Relaxed point defects in La3GaO6 (Cmc21)

Each is one defect in a periodic cell, named by the atoms that it adds and removes. Nearby atoms may have rearranged, and its site needn't be the most stable one. Unless it was free, the lattice is the bulk crystal's, which may come from another functional.

One interstitial Na atom (Ga6La18NaO36, charge +1), loosely relaxed in r2SCAN:
61
Lattice="-4.7019 5.9144 -5.6844 -4.7019 -5.9144 -5.6844 -9.4037 0 5.6844" pbc="T T T"
O -10.872 0.167 -9.828
Na -9.405 1.452 -8.59
La -9.394 -1.355 -8.526
O -14.095 -0.528 -7.394
O -8.003 2.877 -7.257
O -6.137 -3.08 -7.219
O -10.866 -0.086 -7.019
O -7.927 -0.098 -7.01
La -9.4 1.255 -5.615
La -15.936 -1.251 -5.478
La -12.255 -1.264 -5.493
La -6.544 -1.289 -5.489
La -7.551 4.651 -5.463
Ga -9.405 -3.659 -5.269
Ga -14.106 2.243 -5.269
Ga -4.692 2.238 -5.269
O -4.695 0.508 -4.552
O -14.112 0.514 -4.547
O -10.838 -2.847 -4.358
O -12.661 3.044 -4.363
O -7.983 -2.852 -4.341
O -14.1 -2.521 -4.287
O -6.12 3.064 -4.35
O -9.391 3.387 -4.254
O -4.709 -2.532 -4.222
O -10.877 0.127 -4.144
O -7.907 0.119 -4.148
O -17.342 0.176 -4.142
La -9.398 -1.271 -2.836
La -11.25 -4.645 -2.669
La -2.879 1.253 -2.663
La -7.686 -4.684 -2.623
La -15.821 1.221 -2.627
La -12.242 1.267 -2.634
La -6.54 1.26 -2.627
Ga -14.114 -2.256 -2.456
Ga -4.698 -2.057 -2.408
Ga -9.398 3.651 -2.417
O -14.119 -0.534 -1.722
O -4.698 -0.39 -1.664
O -6.103 -3.035 -1.583
O -12.697 -3.087 -1.531
O -10.822 2.842 -1.495
O -7.96 2.849 -1.506
O -9.424 -3.394 -1.416
O -14.087 2.517 -1.414
O -4.7 2.552 -1.416
O -1.496 -0.161 -1.332
O -10.897 -0.148 -1.305
O -7.909 -0.143 -1.305
La -14.106 -4.692 -0.149
La -9.408 1.24 -0.007
La -12.275 -1.297 0.198
La -6.543 -1.284 0.211
O -4.698 0.531 1.157
O -10.821 -2.86 1.346
O -12.679 3.073 1.339
O -10.903 0.115 1.525
O -7.918 0.116 1.526
La -9.409 -1.286 2.796
O -7.913 -0.155 4.349

One interstitial Na atom (Ga6La18NaO36, charge -1), loosely relaxed in r2SCAN:
61
Lattice="-4.7019 5.9144 -5.6844 -4.7019 -5.9144 -5.6844 -9.4037 0 5.6844" pbc="T T T"
O -10.89 0.129 -9.77
La -9.38 -1.272 -8.543
O -14.1 -0.584 -7.366
O -6.152 -3.042 -7.25
O -8.022 2.807 -7.076
O -10.885 -0.308 -6.984
O -7.914 -0.115 -7.043
La -9.451 1.264 -5.747
La -4.72 -4.624 -5.645
La -6.498 -1.225 -5.602
La -15.939 -1.263 -5.494
La -12.273 -1.321 -5.445
La -7.595 4.669 -5.404
Ga -4.74 2.284 -5.281
Ga -9.322 -3.68 -5.231
O -14.076 0.514 -4.587
O -4.748 0.546 -4.593
O -10.792 -2.87 -4.354
O -4.78 -2.525 -4.356
O -7.917 -2.863 -4.265
O -14.109 -2.544 -4.291
O -6.135 3.087 -4.308
O -17.303 0.138 -4.164
O -12.777 3.099 -4.232
O -9.392 3.352 -4.223
O -10.934 0.123 -4.149
O -7.863 0.076 -4.144
La -9.452 -1.248 -2.874
Na -6.316 -2.062 -2.776
Ga -3.661 -1.715 -2.721
La -15.967 1.315 -2.665
La -2.85 1.253 -2.704
La -11.274 -4.648 -2.649
La -6.507 1.227 -2.609
La -12.32 1.271 -2.644
La -7.658 -4.808 -2.51
Ga -14.111 -2.261 -2.463
Ga -9.402 3.599 -2.401
O -14.126 -0.515 -1.762
O -4.941 -0.62 -1.656
O -12.693 -3.067 -1.548
O -10.849 2.83 -1.497
O -7.966 2.792 -1.499
O -9.491 -3.407 -1.438
O -4.644 2.497 -1.382
O -14.152 2.553 -1.426
O -7.896 -0.252 -1.341
O -10.89 -0.116 -1.34
O -1.514 -0.046 -1.221
O -6.487 -3.37 -1.077
La -9.359 1.22 -0.055
La -6.526 -1.352 0.247
La -12.253 -1.256 0.19
Ga -9.386 -3.662 0.394
O -4.656 0.509 1.183
O -10.854 -2.886 1.257
O -12.691 3.079 1.297
O -7.913 0.128 1.53
O -10.798 0.26 1.472
La -9.491 -1.21 2.836
O -7.929 -0.146 4.367

One interstitial Na atom (Ga6La18NaO36, atomic moments summing to 0.7 μB), loosely relaxed in r2SCAN:
61
Lattice="-4.7019 5.9144 -5.6844 -4.7019 -5.9144 -5.6844 -9.4037 0 5.6844" pbc="T T T"
O -10.891 0.129 -9.789
La -9.379 -1.267 -8.544
O -14.092 -0.571 -7.368
O -6.136 -3.068 -7.227
O -7.927 2.822 -7.123
O -10.881 -0.283 -6.988
O -7.903 -0.121 -7.038
La -9.441 1.265 -5.755
La -4.726 -4.647 -5.656
La -6.505 -1.227 -5.612
La -15.943 -1.27 -5.496
La -12.274 -1.308 -5.453
La -7.595 4.668 -5.392
Ga -4.72 2.268 -5.283
Ga -9.329 -3.676 -5.232
O -14.118 0.538 -4.569
O -4.721 0.524 -4.595
O -10.795 -2.862 -4.35
O -7.917 -2.859 -4.276
O -14.107 -2.555 -4.29
O -12.781 3.105 -4.256
O -6.125 3.076 -4.319
O -4.762 -2.517 -4.241
O -17.316 0.134 -4.169
O -10.921 0.142 -4.163
O -9.389 3.342 -4.221
O -7.851 0.064 -4.143
La -9.475 -1.243 -2.885
Na -6.468 -1.913 -2.766
Ga -3.831 -1.868 -2.705
La -15.907 1.246 -2.682
La -12.296 1.297 -2.659
La -2.856 1.27 -2.682
La -11.261 -4.649 -2.642
La -6.525 1.272 -2.626
La -7.636 -4.775 -2.511
Ga -14.107 -2.279 -2.464
Ga -9.401 3.612 -2.398
O -14.125 -0.534 -1.762
O -4.834 -0.607 -1.707
O -12.689 -3.066 -1.529
O -10.845 2.833 -1.495
O -7.976 2.792 -1.487
O -9.491 -3.385 -1.423
O -14.117 2.535 -1.427
O -4.652 2.496 -1.387
O -7.869 -0.256 -1.347
O -10.889 -0.115 -1.34
O -1.54 -0.104 -1.259
O -6.409 -3.323 -1.123
La -9.368 1.212 -0.031
La -12.26 -1.243 0.148
La -6.525 -1.356 0.266
Ga -9.43 -3.639 0.407
O -4.663 0.507 1.167
O -10.893 -2.855 1.312
O -12.683 3.068 1.315
O -7.916 0.127 1.533
O -10.851 0.192 1.488
La -9.457 -1.224 2.842
O -7.941 -0.133 4.377
